Hexagonal Lu4AsPSe3 from first principles

Lu4AsPSe3 was derived from Y4As2S3 (P-6m2; itself a randomly generated crystal) by replacing S by Se, then replacing 50% of the As by P in an ordered pattern, then replacing Y by Lu.

How was it computed?
The geometry is from r2SCAN (VASP, 500 eV cutoff) under symmetry constraints. Values from PBEsol (GPAW) and the machine-learned potential PET-MAD-S 1.6 follow a separate relaxation.

Computing times, on virtual CPUs of a shared Intel Xeon server
Method | k-points | One run
r2SCAN (VASP) | 4×4×7 | not given
r2SCAN (GPAW) | 4×4×7 | 6.3 min on 8 CPUs
PBEsol (GPAW) | 4×4×7 | 5.1 min on 2 CPUs
revTPSS (VASP) | 4×4×7 | not given
PET-MAD-S 1.6 | n/a | under 1 s on 1 CPU
One run is the wall time to compute the 9-atom cell from scratch, at fixed geometry with those k-points, plus any analysis of its bands, orbitals and charges, which differs between methods.

A machine-learned potential finds that this structure, once disturbed, distorts and gains at least 134 meV per atom. The formation energy's elemental references include orthorhombic P.

Where are the atoms?
The crystal is hexagonal (P-6m2). Its primitive cell in POSCAR format:
Lu4AsPSe3
1.0
8.4157 0 0
-4.2078 7.2882 0
0 0 3.7994
Se P As Lu
3 1 1 4
Direct
0.7996 0.2004 0.5
0.7996 0.5992 0.5
0.4008 0.2004 0.5
0 0 0
0.3333 0.6667 0
0.6667 0.3333 0
0.1579 0.8421 0.5
0.1579 0.3158 0.5
0.6842 0.8421 0.5

What does the calculation predict?
Property | r2SCAN | PBEsol | PET-MAD-S 1.6
Formation energy (eV/atom) | −1.524 | −1.289 | −1.501
Volume per atom (Å³) | 25.89 | 24.99 | 25.67
Bulk modulus (GPa) | n/a | n/a | 68

It has no band gap in r2SCAN.

What is known of its stability?
At 0 K, PET-MAD-S 1.6 finds it unstable, with imaginary vibration at the zone centre (down to 30i cm⁻¹).